Relaxed structures from a DFT study of the gas-phase protolysis Pt(acac)2 + HCOOH → Pt(HCOO)(acac) + Hacac; Hacac: acetylacetone (enol), acac: acetylacetonate

They can include metastable forms and fragments. Learned potentials proposed many of the starting structures.

A free molecule (6 C, 8 H, 4 O and 1 Pt atoms, singlet), relaxed in ωB97X-D3(BJ):
19
pbc="F F F"
Pt -0.81 1.446 -0.756
C 0.556 -2.507 -1.522
H 1.191 -2.268 -2.388
H -0.393 -2.908 -1.911
H 1.049 -3.268 -0.904
C 0.277 -1.242 -0.752
O -0.296 -0.334 -1.441
C 0.642 -1.145 0.599
H 1.126 -2.009 1.051
C 0.432 -0.022 1.414
C 0.871 -0.041 2.855
H -0.004 0.139 3.499
H 1.341 -0.993 3.133
H 1.579 0.783 3.026
O -0.117 1.072 1.055
O -1.527 3.378 -0.544
C -1.884 3.365 -1.761
H -2.372 4.242 -2.22
O -1.662 2.314 -2.434

The reactants' complex (11 C, 16 H, 6 O and 1 Pt atoms, singlet), relaxed in ωB97X-D3(BJ):
34
pbc="F F F"
Pt -0.236 -0.55 -0.301
C 1.953 0.036 3.318
H 2.527 -0.657 3.946
H 2.594 0.882 3.023
H 1.106 0.442 3.892
C 1.442 -0.627 2.069
O 0.596 0.074 1.403
C 1.906 -1.898 1.713
H 2.622 -2.36 2.393
C 1.564 -2.633 0.561
C 2.2 -3.98 0.325
H 1.409 -4.732 0.183
H 2.785 -3.939 -0.607
H 2.854 -4.285 1.152
O 0.75 -2.277 -0.348
C -2.653 2.898 -0.873
H -3.32 2.813 0
H -3.229 3.268 -1.731
H -1.863 3.615 -0.609
C -2.03 1.552 -1.139
O -1.212 1.174 -0.237
C -2.38 0.829 -2.29
H -3.096 1.296 -2.966
C -1.903 -0.444 -2.651
C -2.39 -1.089 -3.924
H -2.842 -2.063 -3.683
H -1.528 -1.282 -4.581
H -3.122 -0.466 -4.455
O -1.065 -1.152 -2.002
O 2.634 2.819 1.616
C 1.593 3.419 1.715
H 1.53 4.52 1.843
O 0.375 2.888 1.696
H 0.432 1.912 1.552
